Relaxed point defects in Ca2Nd2FeNb3O14 (P2/c)

Each is one defect in a periodic cell, named by the atoms that it adds and removes. Nearby atoms may have rearranged, and its site needn't be the most stable one. Unless it was free, the lattice is the bulk crystal's, which may come from another functional.

One interstitial H atom (Ca8Fe4HNb12Nd8O56), relaxed in r2SCAN with the lattice free:
89
Lattice="-7.4225 0.0046 0.0005 7.3275 -0.0063 -10.4453 7.3365 -14.7207 -10.4478" pbc="T T T"
Nb 10.963 -14.721 -20.884
O 7.251 -12.929 -19.608
Nd 9.172 -12.936 -18.36
Ca 12.824 -12.985 -18.325
O 11.006 -12.934 -16.988
O 5.759 -10.667 -16.964
O 8.82 -10.709 -16.998
O 7.308 -12.853 -16.512
Nb 7.33 -14.536 -15.726
Nd 10.98 -11.06 -15.673
Fe 7.292 -10.981 -15.664
Nb 7.296 -7.396 -15.663
O 7.296 -9.175 -14.873
O 8.703 -14.37 -14.37
O 5.874 -14.261 -14.372
O 8.807 -11.485 -14.403
O 5.76 -11.372 -14.362
O 3.566 -9.168 -14.377
O 5.853 -6.949 -14.352
O 8.724 -6.894 -14.384
O 3.595 -12.875 -13.812
O 3.604 -5.484 -13.797
Nb 5.444 -12.768 -13.085
Nd 5.443 -9.132 -13.056
Nb 5.462 -5.413 -13.066
Nb 1.738 -12.767 -13.035
Ca 1.758 -9.073 -13.039
Nb 1.756 -5.423 -13.028
O 7.304 -12.855 -12.324
O 7.309 -5.493 -12.31
O 2.183 -14.294 -11.759
O 5.067 -14.308 -11.787
O 2.103 -11.428 -11.757
O 5.141 -11.383 -11.772
O 7.335 -9.165 -11.758
O 5.071 -6.953 -11.781
O 2.183 -6.921 -11.768
O 5.145 -4.015 -11.767
O 2.103 -4.055 -11.736
O 3.643 -9.174 -11.235
O 3.642 -1.821 -11.222
Fe 3.639 -11.021 -10.457
Nd 7.309 -11.04 -10.455
Ca 7.333 -7.365 -10.461
Nb 3.655 -7.371 -10.437
Nd -0.091 -3.685 -10.441
Fe 3.633 -3.695 -10.437
O 3.61 -12.904 -9.691
O 3.603 -5.552 -9.691
O 2.111 -10.704 -9.154
O 5.157 -10.669 -9.161
O -0.076 -5.567 -9.159
O 2.192 -7.788 -9.131
O 5.077 -7.798 -9.147
O 2.114 -3.336 -9.134
O 5.156 -3.306 -9.145
O 2.188 -0.428 -9.121
O 5.07 -0.439 -9.146
O -0.061 -9.239 -8.588
O -0.059 -1.881 -8.579
Nb 1.771 -9.318 -7.851
Nd 1.819 -5.621 -7.871
Nb 5.49 -9.33 -7.819
Ca -1.897 -5.645 -7.833
Nb 1.777 -1.969 -7.831
Nb 5.49 -1.952 -7.834
O 3.643 -9.241 -7.11
O 3.637 -1.865 -7.094
O 1.41 -7.804 -6.553
O 1.387 -0.413 -6.557
O -1.482 -7.824 -6.526
O 3.685 -5.571 -6.535
O 1.495 -3.361 -6.539
O -1.563 -3.259 -6.484
O -1.475 -0.428 -6.535
O -0.021 -5.592 -6.078
Ca 3.677 -7.377 -5.244
Fe 0.031 -3.872 -5.234
Nd -3.761 -3.7 -5.214
H -1.045 -1.992 -5.165
Ca 3.671 -0.019 -5.245
O -0.284 -1.852 -4.567
O -1.534 -4.073 -3.932
O 1.492 -4.031 -3.911
O -3.716 -1.805 -3.925
Ca -5.486 -1.772 -2.506
Nd -1.908 -1.752 -2.525
O 0.03 -1.806 -1.321
Ca -7.392 0.003 -0.012
